Relaxed crystal structures

La2O2(CN2) (Fmmm), relaxed in r2SCAN:
{"group": "Fmmm", "cell": {"a": 5.826, "b": 6.098, "c": 12.618}, "sites": [["La", "8i", 0, 0, 0.3427], ["O", "8f", 0.25, 0.25, 0.25], ["C", "4a", 0, 0, 0], ["N", "8g", 0.2109, 0, 0]]}

La2O2(CN2) (C2/m), relaxed in r2SCAN:
{"group": "C2/m", "cell": {"a": 5.712, "b": 5.784, "c": 6.622, "beta": 104.71}, "sites": [["La", "4i", 0.6883, 0, 0.3084], ["O", "4h", 0, 0.2465, 0.5], ["C", "2a", 0, 0, 0], ["N", "4i", 0.2179, 0, 0.0873]]}

Cd2(CN2)F2 (C2/m), relaxed in r2SCAN:
{"group": "C2/m", "cell": {"a": 9.663, "b": 3.541, "c": 5.942, "beta": 87.69}, "sites": [["Cd", "4i", 0.2825, 0, 0.7516], ["F", "4i", 0.6568, 0, 0.6124], ["C", "2a", 0, 0, 0], ["N", "4i", 0.1186, 0, 0.0653]]}

Cd2(CN2)F2 (P2/m), relaxed in r2SCAN:
{"group": "P2/m", "cell": {"a": 6.023, "b": 3.527, "c": 5.284, "beta": 112.78}, "sites": [["Cd", "1a", 0, 0, 0], ["Cd", "1e", 0.5, 0.5, 0], ["C", "1g", 0.5, 0, 0.5], ["N", "2m", 0.4157, 0, 0.248], ["F", "2n", 0.9035, 0.5, 0.2053]]}

In2O2(CN2) (P2/m), relaxed in r2SCAN:
{"group": "P2/m", "cell": {"a": 5.908, "b": 3.331, "c": 5.346, "beta": 105.36}, "sites": [["In", "1a", 0, 0, 0], ["In", "1e", 0.5, 0.5, 0], ["C", "1g", 0.5, 0, 0.5], ["N", "2m", 0.418, 0, 0.2645], ["O", "2n", 0.8555, 0.5, 0.159]]}

Cd2(CN2)F2 (P2/m), relaxed in r2SCAN:
{"group": "P2/m", "cell": {"a": 5.997, "b": 3.513, "c": 9.492, "beta": 100.87}, "sites": [["Cd", "2m", 0.155, 0, 0.7166], ["Cd", "2n", 0.3303, 0.5, 0.2268], ["C", "1a", 0, 0, 0], ["C", "1g", 0.5, 0, 0.5], ["N", "2m", 0.1045, 0, 0.1241], ["N", "2m", 0.4774, 0, 0.6258], ["F", "2n", 0.0639, 0.5, 0.3716], ["F", "2n", 0.3384, 0.5, 0.8485]]}

Cd2(CN2)F2 (P2/m), relaxed in PBEsol:
{"group": "P2/m", "cell": {"a": 5.973, "b": 3.505, "c": 9.674, "beta": 101.1}, "sites": [["Cd", "2m", 0.1789, 0, 0.7252], ["Cd", "2n", 0.3099, 0.5, 0.2335], ["C", "1a", 0, 0, 0], ["C", "1g", 0.5, 0, 0.5], ["N", "2m", 0.0882, 0, 0.1262], ["N", "2m", 0.4924, 0, 0.6265], ["F", "2n", 0.0362, 0.5, 0.3665], ["F", "2n", 0.3664, 0.5, 0.8488]]}
